Relaxed structures from a DFT study of the reaction SiCl2(g) + Cl* → SiCl3* (insertion in a surface bond) at a surface Si atom on Cl-covered Si(001)-2×1, strained by +1.5% in its plane

They can include metastable forms and reference structures, such as a clean host or a free molecule. Learned potentials proposed many of the starting structures, and made any amorphous part.

A slab (Cl18H32Si113), relaxed in r2SCAN+rVV10 with the first 64 atoms held:
163
Lattice="15.6054 0 0 0 15.6054 0 0 0 27.5" pbc="T T F"
H 1.951 0.807 6
H 5.852 0.807 6
H 9.753 0.807 6
H 13.655 0.807 6
H 1.951 3.094 6
H 5.852 3.094 6
H 9.753 3.094 6
H 13.655 3.094 6
H 1.951 4.708 6
H 5.852 4.708 6
H 9.753 4.708 6
H 13.655 4.708 6
H 1.951 6.996 6
H 5.852 6.996 6
H 9.753 6.996 6
H 13.655 6.996 6
H 1.951 8.61 6
H 5.852 8.61 6
H 9.753 8.61 6
H 13.655 8.61 6
H 1.951 10.897 6
H 5.852 10.897 6
H 9.753 10.897 6
H 13.655 10.897 6
H 1.951 12.511 6
H 5.852 12.511 6
H 9.753 12.511 6
H 13.655 12.511 6
H 1.951 14.798 6
H 5.852 14.798 6
H 9.753 14.798 6
H 13.655 14.798 6
Si 1.951 1.951 6.955
Si 5.852 1.951 6.955
Si 9.753 1.951 6.955
Si 13.655 1.951 6.955
Si 1.951 5.852 6.955
Si 5.852 5.852 6.955
Si 9.753 5.852 6.955
Si 13.655 5.852 6.955
Si 1.951 9.753 6.955
Si 5.852 9.753 6.955
Si 9.753 9.753 6.955
Si 13.655 9.753 6.955
Si 1.951 13.655 6.955
Si 5.852 13.655 6.955
Si 9.753 13.655 6.955
Si 13.655 13.655 6.955
Si 0 1.951 8.3
Si 3.901 1.951 8.3
Si 7.803 1.951 8.3
Si 11.704 1.951 8.3
Si 0 5.852 8.3
Si 3.901 5.852 8.3
Si 7.803 5.852 8.3
Si 11.704 5.852 8.3
Si 0 9.753 8.3
Si 3.901 9.753 8.3
Si 7.803 9.753 8.3
Si 11.704 9.753 8.3
Si 0 13.655 8.3
Si 3.901 13.655 8.3
Si 7.803 13.655 8.3
Si 11.704 13.655 8.3
Si 3.932 0 9.642
Si 7.771 0 9.643
Si 11.736 0 9.643
Si 15.574 0 9.643
Si 3.932 3.901 9.642
Si 7.771 3.901 9.642
Si 11.736 3.901 9.642
Si 15.574 3.902 9.643
Si 3.932 7.803 9.642
Si 7.771 7.803 9.642
Si 11.737 7.803 9.642
Si 15.574 7.803 9.643
Si 3.932 11.704 9.642
Si 7.771 11.704 9.642
Si 11.737 11.705 9.642
Si 15.574 11.704 9.643
Si 1.951 0 10.902
Si 9.753 0 10.901
Si 1.95 3.901 10.902
Si 9.754 3.901 10.9
Si 1.951 7.803 10.902
Si 9.754 7.803 10.899
Si 1.951 11.704 10.902
Si 9.754 11.707 10.899
Si 5.852 -0.001 11.068
Si 13.654 0 11.069
Si 5.851 3.9 11.067
Si 13.654 3.901 11.069
Si 5.851 7.803 11.067
Si 13.655 7.802 11.069
Si 5.851 11.705 11.067
Si 13.655 11.704 11.069
Si 1.951 1.951 12.206
Si 9.754 1.95 12.205
Si 1.95 5.852 12.206
Si 9.756 5.852 12.203
Si 1.951 9.753 12.206
Si 9.755 9.756 12.199
Si 1.951 13.655 12.206
Si 9.753 13.655 12.207
Si 5.85 1.95 12.454
Si 13.655 1.951 12.456
Si 5.848 5.851 12.452
Si 13.655 5.852 12.457
Si 5.849 9.754 12.452
Si 13.656 9.753 12.455
Si 5.851 13.655 12.455
Si 13.655 13.655 12.455
Si 7.906 1.949 13.68
Si 0.104 1.951 13.683
Si 3.797 1.951 13.684
Si 11.599 1.951 13.684
Si 7.905 5.846 13.673
Si 0.104 5.851 13.684
Si 3.796 5.851 13.683
Si 11.599 5.85 13.685
Si 0.104 9.753 13.683
Si 3.797 9.753 13.684
Si 7.906 9.759 13.671
Si 11.599 9.756 13.68
Si 0.104 13.654 13.683
Si 3.797 13.655 13.683
Si 7.905 13.654 13.683
Si 11.6 13.655 13.683
Si 8.537 7.803 14.849
Si 0.736 0 14.876
Si 3.166 0 14.877
Si 8.537 0 14.876
Si 10.968 0 14.876
Si 0.736 3.901 14.878
Si 3.167 3.901 14.879
Si 8.534 3.899 14.872
Si 10.966 3.9 14.879
Si 0.735 7.802 14.877
Si 3.166 7.802 14.878
Si 10.968 7.804 14.873
Si 0.735 11.704 14.877
Si 3.166 11.704 14.877
Si 8.538 11.703 14.877
Si 10.968 11.704 14.877
Cl 0.042 0 16.815
Cl 3.859 0.002 16.816
Cl 7.845 0.002 16.816
Cl 11.66 0 16.816
Cl 0.042 3.901 16.817
Cl 3.861 3.906 16.817
Cl 7.82 3.908 16.805
Cl 11.652 3.904 16.82
Cl 0.038 7.802 16.815
Cl 3.861 7.799 16.816
Cl 7.79 7.832 16.785
Cl 11.643 7.823 16.82
Cl 0.042 11.703 16.816
Cl 3.858 11.703 16.816
Cl 7.847 11.692 16.816
Cl 11.658 11.699 16.817
Si 9.183 6.392 19.25
Cl 7.217 6.02 19.867
Cl 9.5 8.297 20.049
